Relaxed crystal structures

VFe2AlB4 (Pmmm), relaxed in r2SCAN:
{"group": "Pmmm", "cell": {"a": 2.929, "b": 2.929, "c": 8.005}, "sites": [["V", "1a", 0, 0, 0], ["Fe", "2r", 0, 0.5, 0.2996], ["Al", "1d", 0.5, 0, 0.5], ["B", "2s", 0.5, 0, 0.2232], ["B", "2t", 0.5, 0.5, 0.1088]]}

Co3Al2B2 (P2/m), relaxed in r2SCAN:
{"group": "P2/m", "cell": {"a": 5.758, "b": 2.742, "c": 8.679, "beta": 98.98}, "sites": [["Co", "2m", 0.0368, 0, 0.2139], ["Co", "2m", 0.2271, 0, 0.5525], ["Co", "2m", 0.4442, 0, 0.8427], ["Al", "2n", 0.2333, 0.5, 0.0129], ["Al", "2n", 0.4, 0.5, 0.345], ["B", "2n", 0.0324, 0.5, 0.4008], ["B", "2n", 0.2205, 0.5, 0.7419]]}

Mn3Al2B2 (P2/m), relaxed in r2SCAN:
{"group": "P2/m", "cell": {"a": 5.908, "b": 2.97, "c": 8.741, "beta": 100.06}, "sites": [["Mn", "2m", 0.0344, 0, 0.2166], ["Mn", "2m", 0.2378, 0, 0.5514], ["Mn", "2m", 0.4476, 0, 0.847], ["Al", "2n", 0.2266, 0.5, 0.0102], ["Al", "2n", 0.3942, 0.5, 0.3452], ["B", "2n", 0.0238, 0.5, 0.4023], ["B", "2n", 0.2299, 0.5, 0.7385]]}
